Relaxed structures: P-3m1 BaMg2P2(10-11) on F-43m InP(110)

2 cells of BaMg2P2(10-11) on 3 of InP(110), with [1-210] along [1-10]; the film is strained by +4.3% and −4.3% in the plane and +0.2% along its normal. The learned potential PET-MAD placed the film on the substrate, for up to three pairs of terminations. DFT then relaxed up to 6 Å on each side of the interface, with the rest of the substrate held and the rest of the film rigid, and the same atoms of each slab alone.

The interface (14 Ba, 33 In, 28 Mg and 61 P atoms), relaxed in r2SCAN+rVV10:
136
Lattice="4.162 0 0 0 17.658 0 0 0 60.48" pbc="T T F"
P 2.079 4.235 7.748
P 2.079 10.121 7.748
P 2.079 16.007 7.748
In 4.16 5.468 8.409
In 4.16 11.354 8.409
In 4.16 17.24 8.409
In 2.084 2.93 9.969
In 2.084 8.816 9.969
In 2.084 14.702 9.969
P 0.002 1.466 10.069
P 0.002 7.352 10.069
P 0.002 13.238 10.069
P 2.082 4.383 12.103
P 2.082 10.269 12.103
P 2.082 16.155 12.103
In 0.002 5.865 12.163
In 0.002 11.752 12.163
In 0.002 17.637 12.163
P 0 1.472 14.209
In 2.081 2.943 14.209
P 0 7.357 14.209
In 2.081 8.829 14.209
P 0 13.243 14.209
In 2.081 14.715 14.209
In 0 0 16.29
P 2.081 4.415 16.29
In 0 5.886 16.29
P 2.081 10.3 16.29
In 0 11.772 16.29
P 2.081 16.186 16.29
P 0 1.472 18.371
In 2.081 2.943 18.371
P 0 7.357 18.371
In 2.081 8.829 18.371
P 0 13.243 18.371
In 2.081 14.715 18.371
In 0 0 20.452
P 2.081 4.415 20.452
In 0 5.886 20.452
P 2.081 10.3 20.452
In 0 11.772 20.452
P 2.081 16.186 20.452
P 0 1.472 22.533
In 2.081 2.943 22.533
P 0 7.357 22.533
In 2.081 8.829 22.533
P 0 13.243 22.533
In 2.081 14.715 22.533
In 4.154 0.035 24.639
P 2.073 4.481 24.556
In 0.015 11.714 24.555
P 2.061 16.225 24.557
In 4.142 5.93 24.685
P 2.089 10.225 24.671
P 0.147 1.57 26.65
In 2.229 3.017 26.607
P 4.109 13.304 26.577
In 2.07 14.789 26.633
In 1.929 8.665 26.738
P 4.041 7.202 26.959
In 3.584 11.416 28.105
P 2.375 16.254 28.618
In 0.332 0.041 28.68
P 2.208 4.141 28.818
P 1.499 10.21 28.819
In 0.145 5.534 29.108
Mg 0.84 8.417 30.922
Mg 2.676 16.524 31.054
P 0.599 0.362 31.508
Ba 2.772 2.925 31.614
P 0.642 5.839 31.75
P 2.927 9.427 31.834
Ba 0.772 11.921 31.782
P 2.781 14.298 32.221
Mg 2.796 7.049 32.771
Mg 0.667 15.571 32.965
Mg 0.649 0.946 34.167
Mg 2.802 9.825 34.297
P 2.736 2.281 34.93
Ba 0.67 4.843 35.114
P 0.715 11.105 35.067
Ba 2.776 13.617 35.284
P 2.751 7.356 35.398
P 0.683 16.274 35.428
Mg 0.681 8.715 36.212
Mg 2.763 17.544 36.212
Mg 2.762 2.744 37.593
Mg 0.681 11.573 37.593
P 0.682 4.039 38.405
P 2.763 12.868 38.405
Ba 2.761 6.601 38.589
Ba 0.68 15.43 38.589
P 2.762 0.34 38.78
P 0.681 9.169 38.78
Mg 0.681 1.636 39.593
Mg 2.763 10.465 39.593
Mg 0.681 4.494 40.975
Mg 2.762 13.323 40.975
P 2.763 5.788 41.786
P 0.682 14.617 41.786
Ba 0.68 8.351 41.971
Ba 2.761 17.18 41.971
P 0.681 2.09 42.162
P 2.762 10.918 42.162
Mg 2.763 3.385 42.975
Mg 0.681 12.214 42.975
Mg 2.762 6.243 44.357
Mg 0.681 15.072 44.357
P 0.682 7.538 45.168
P 2.763 16.367 45.168
Ba 0.68 1.271 45.352
Ba 2.761 10.1 45.352
P 2.762 3.839 45.544
P 0.681 12.668 45.544
Mg 0.681 5.134 46.357
Mg 2.763 13.963 46.357
Mg 0.681 7.993 47.738
Mg 2.762 16.822 47.738
P 0.681 0.475 48.503
P 2.762 9.304 48.503
Ba 2.761 3.044 48.72
Ba 0.68 11.873 48.72
P 0.681 5.609 48.963
P 2.762 14.438 48.963
Mg 2.763 6.933 49.751
Mg 0.682 15.762 49.751
Mg 0.682 1.044 51.019
Mg 2.763 9.873 51.019
P 2.763 2.269 51.896
P 0.682 11.098 51.896
Ba 0.683 4.785 52.179
Ba 2.764 13.614 52.179
P 2.764 7.386 52.311
P 0.683 16.215 52.311
Mg 0.682 8.681 52.763
Mg 2.763 17.511 52.763

The strained slab of P-3m1 BaMg2P2(10-11) alone (14 Ba, 28 Mg and 28 P atoms), relaxed in r2SCAN+rVV10:
70
Lattice="4.162 0 0 0 17.658 0 0 0 35.84" pbc="T T F"
Mg 0.68 8.008 7.133
Mg 2.761 16.839 7.133
P 0.682 0.479 7.585
P 2.763 9.307 7.584
Ba 2.765 3.07 7.708
Ba 0.683 11.899 7.707
P 0.68 5.59 8.001
P 2.762 14.421 8.001
Mg 2.763 6.813 8.875
Mg 0.682 15.643 8.876
Mg 0.68 0.923 10.143
Mg 2.761 9.752 10.143
P 2.761 2.251 10.932
P 0.68 11.08 10.932
Ba 0.679 4.808 11.17
Ba 2.76 13.636 11.17
P 2.761 7.382 11.39
P 0.68 16.212 11.39
Mg 0.681 8.691 12.156
Mg 2.762 17.52 12.156
Mg 2.761 2.72 13.538
Mg 0.68 11.549 13.538
P 0.681 4.014 14.349
P 2.762 12.843 14.349
Ba 2.76 6.577 14.533
Ba 0.679 15.405 14.533
P 2.761 0.316 14.725
P 0.68 9.145 14.725
Mg 0.681 1.611 15.538
Mg 2.762 10.44 15.538
Mg 0.68 4.469 16.919
Mg 2.761 13.298 16.919
P 2.762 5.764 17.731
P 0.681 14.593 17.731
Ba 0.679 8.326 17.915
Ba 2.76 17.155 17.915
P 0.68 2.065 18.106
P 2.761 10.894 18.106
Mg 2.762 3.36 18.92
Mg 0.681 12.189 18.92
Mg 2.761 6.218 20.301
Mg 0.68 15.048 20.301
P 0.681 7.513 21.113
P 2.762 16.342 21.113
Ba 0.679 1.246 21.297
Ba 2.76 10.075 21.297
P 2.761 3.814 21.488
P 0.68 12.643 21.488
Mg 0.681 5.11 22.301
Mg 2.762 13.939 22.301
Mg 0.68 7.968 23.683
Mg 2.761 16.797 23.683
P 0.681 0.45 24.448
P 2.761 9.279 24.448
Ba 2.76 3.019 24.664
Ba 0.679 11.848 24.664
P 0.68 5.584 24.908
P 2.761 14.413 24.908
Mg 2.762 6.909 25.695
Mg 0.681 15.738 25.695
Mg 0.681 1.019 26.963
Mg 2.762 9.848 26.963
P 2.762 2.244 27.84
P 0.681 11.073 27.84
Ba 0.682 4.761 28.123
Ba 2.764 13.59 28.123
P 2.763 7.361 28.256
P 0.682 16.19 28.256
Mg 0.681 8.657 28.707
Mg 2.762 17.486 28.707
